Relaxed structures from a DFT study of Zn on La's site in La2O3 (P-3m1)

They can include metastable forms, forms that only their symmetry keeps from distorting, and reference structures, such as a clean host or a free molecule. Many lattices were held, and may come from another functional. Learned potentials proposed many of the starting structures, and made any amorphous part.

A supercell with the defect (47 La, 72 O and 1 Zn atoms, charge -1), relaxed in r2SCAN:
120
Lattice="0 13.6321 0 11.8057 -6.816 0 0 -6.816 -12.254" pbc="T T T"
O 4.199 -6.968 -12.157
O 7.893 -6.844 -12.221
O 9.825 -3.427 -12.241
O 1.968 -3.063 -12.175
O 11.542 -0.153 -12.159
O 3.912 0.05 -12.248
O 7.849 -0.029 -12.221
O 0.022 0.052 -12.246
O 5.915 3.387 -12.241
La 9.842 -7.953 -10.762
La 7.869 -4.582 -10.752
La 0.005 -4.536 -10.801
La 3.93 -4.535 -10.8
La 5.899 -1.138 -10.761
La 7.871 2.234 -10.753
La 1.969 5.725 -10.821
La 5.907 -7.957 -10.747
La 11.788 -4.525 -10.746
La 1.967 -1.107 -10.742
La 9.834 -1.141 -10.747
La 3.953 2.292 -10.746
O 1.968 -5.645 -10.159
O 7.911 -9.142 -10.107
O 11.786 -9.08 -10.065
O 5.901 -5.657 -10.06
O 9.846 -5.686 -10.08
O 3.954 -2.263 -10.064
O 7.83 -2.326 -10.105
O 5.894 1.129 -10.08
O 1.968 1.22 -10.07
O 9.84 1.159 -10.061
O 0.029 4.534 -10.067
O 3.907 4.533 -10.067
O 1.968 5.75 -8.361
O 5.917 -7.952 -8.276
O 9.801 -7.964 -8.325
O 7.87 -4.565 -8.285
O 0.003 -4.541 -8.316
O 3.931 -4.542 -8.316
O 11.799 -4.542 -8.26
O 1.967 -1.097 -8.252
O 5.94 -1.148 -8.323
O 9.825 -1.136 -8.275
O 3.942 2.274 -8.259
O 7.87 2.251 -8.285
La 11.784 -9.073 -7.657
La 3.956 -2.257 -7.657
La 0.035 4.573 -7.663
La 3.9 4.573 -7.662
La 1.968 7.987 -7.667
La 5.89 -5.675 -7.643
La 9.837 -5.709 -7.635
La 7.877 -2.3 -7.648
La 5.903 1.107 -7.634
La 9.851 1.141 -7.644
La 1.968 1.169 -7.629
La 7.864 4.517 -7.649
O 11.672 -6.876 -6.186
O 4.068 -0.06 -6.186
O 1.968 3.564 -6.229
O 7.89 -6.827 -6.078
O 1.968 -3.398 -6.127
O 5.901 -3.401 -6.118
O 9.822 -3.423 -6.094
O 7.852 -0.01 -6.077
O 5.918 3.394 -6.095
O 9.84 3.415 -6.119
O 0.014 6.826 -6.119
O 3.92 6.826 -6.119
La 11.772 -4.525 -4.691
La 1.967 -1.152 -4.698
La 3.968 2.291 -4.69
La 9.823 -7.956 -4.629
La 7.884 -4.561 -4.594
La 3.938 -4.524 -4.606
La 5.917 -1.141 -4.63
La 9.843 -1.142 -4.603
La 7.856 2.254 -4.594
La 11.803 2.292 -4.606
La 1.967 5.709 -4.643
La 5.897 5.673 -4.603
O 1.967 1.152 -4.408
O 3.904 -2.244 -3.96
O 0.006 4.517 -3.966
O 3.928 4.517 -3.965
O 1.968 7.99 -3.96
O 0.031 11.388 -3.959
O 9.873 -5.666 -3.94
O 7.892 -2.292 -3.942
O 5.867 1.148 -3.941
O 9.841 1.135 -3.945
O 7.849 4.523 -3.942
O 5.899 7.95 -3.946
Zn 1.965 1.143 -2.265
O 5.93 -1.151 -2.203
O 9.872 -1.154 -2.15
O 1.968 -0.845 -2.204
O 0.244 2.14 -2.2
O 3.69 2.139 -2.2
O 11.803 2.318 -2.166
O 1.967 5.72 -2.226
O 9.811 5.665 -2.203
O 3.937 9.134 -2.167
O 7.903 -4.57 -2.142
O 7.835 2.245 -2.142
O 5.87 5.661 -2.15
La 9.949 -5.701 -1.515
La 7.886 -2.286 -1.512
La 3.898 -2.172 -1.525
La 5.791 1.115 -1.516
La 9.847 1.14 -1.505
La 0.077 4.474 -1.526
La 3.857 4.473 -1.526
La 7.855 4.53 -1.512
La 1.967 7.979 -1.519
La 5.892 7.955 -1.506
La 0.037 11.46 -1.524
O 9.963 -3.475 -0.066
O 5.778 3.341 -0.065
O 1.969 10.367 -0.085
